Relaxed surfaces of BiO2ZnCl (P4mm)

Miller indices refer to the conventional cell with roughly a = 3.8 Å, c = 6.0 Å. A slab's termination, or an adsorbate's site, needn't be the most stable one. Unless it was free, the lattice is the bulk crystal's, which may come from another functional.

A (100) slab (8 Bi, 8 Cl, 16 O and 8 Zn atoms), relaxed in r2SCAN+rVV10:
40
Lattice="3.8646 0 0 0 11.8481 0 0 0 29.9182" pbc="T T F"
Cl 1.932 4.532 7.127
O 0 1.705 7.542
Zn 1.932 2.353 7.609
Bi 0 0.209 9.028
Bi 0 6.004 9.178
O 1.932 7.095 9.204
O 1.932 1.193 9.279
Cl 1.932 4.125 10.973
O 0 1.076 11.111
O 0 6.942 11.129
Zn 1.932 7.737 11.133
Cl 1.932 10.024 11.092
Zn 1.932 1.823 11.189
O 1.932 1.025 13.041
O 1.932 6.938 13.035
Bi 0 11.729 12.982
Bi 0 5.803 13.054
O 0 0.997 14.956
Zn 1.932 1.735 14.96
Cl 1.932 4.031 14.954
O 0 6.921 14.962
Zn 1.932 7.659 14.958
Cl 1.932 9.955 14.964
O 1.932 1.014 16.884
Bi 0 5.805 16.937
O 1.932 6.949 16.877
Bi 0 11.727 16.865
Zn 1.932 7.747 18.729
O 0 1.018 18.789
Zn 1.932 1.813 18.785
Cl 1.932 4.1 18.827
O 0 7 18.807
Cl 1.932 10.049 18.945
O 1.932 7.117 20.639
Bi 0 0.08 20.74
O 1.932 1.171 20.715
Bi 0 6.133 20.89
Zn 1.932 8.277 22.309
O 0 7.629 22.376
Cl 1.932 10.456 22.791

A (100) slab (12 Bi, 12 Cl, 24 O and 12 Zn atoms), relaxed in r2SCAN+rVV10 with the first 14 atoms held:
60
Lattice="3.8646 0 0 0 11.8481 0 0 0 37.6473" pbc="T T F"
Bi 0 0.034 16.891
O 1.932 1.162 16.891
Bi 0 5.958 16.891
O 1.932 7.086 16.891
O 0 1.162 18.824
Zn 1.932 1.891 18.824
Cl 1.932 4.181 18.824
O 0 7.086 18.824
Zn 1.932 7.815 18.824
Cl 1.932 10.105 18.824
Bi 0 0.034 20.756
O 1.932 1.162 20.756
Bi 0 5.958 20.756
O 1.932 7.086 20.756
Cl 1.932 4.717 7.134
O 0 1.89 7.548
Zn 1.932 2.536 7.614
Bi 0 0.396 9.039
Bi 0 6.18 9.177
O 1.932 7.272 9.206
O 1.932 1.38 9.287
Cl 1.932 4.311 10.979
O 0 1.262 11.12
O 0 7.123 11.13
Zn 1.932 7.92 11.133
Cl 1.932 10.203 11.087
Zn 1.932 2.005 11.201
Bi 0 0.06 12.994
O 1.932 1.203 13.05
Bi 0 5.983 13.044
O 1.932 7.118 13.039
Cl 1.932 4.197 14.94
Cl 1.932 10.126 14.95
O 0 1.164 14.97
Zn 1.932 1.892 14.977
O 0 7.102 14.966
Zn 1.932 7.838 14.973
O 0 1.178 22.681
Zn 1.932 1.914 22.674
Cl 1.932 4.202 22.698
O 0 7.088 22.678
Zn 1.932 7.816 22.67
Cl 1.932 10.121 22.707
Bi 0 0.059 24.603
O 1.932 1.194 24.608
O 1.932 7.127 24.597
Bi 0 5.984 24.653
Zn 1.932 7.929 26.446
O 0 1.198 26.517
Zn 1.932 1.996 26.514
O 0 7.187 26.527
Cl 1.932 4.279 26.56
Cl 1.932 10.235 26.668
O 1.932 1.348 28.441
O 1.932 7.304 28.36
Bi 0 0.256 28.47
Bi 0 6.321 28.608
Zn 1.932 8.46 30.033
O 0 7.814 30.099
Cl 1.932 10.641 30.513
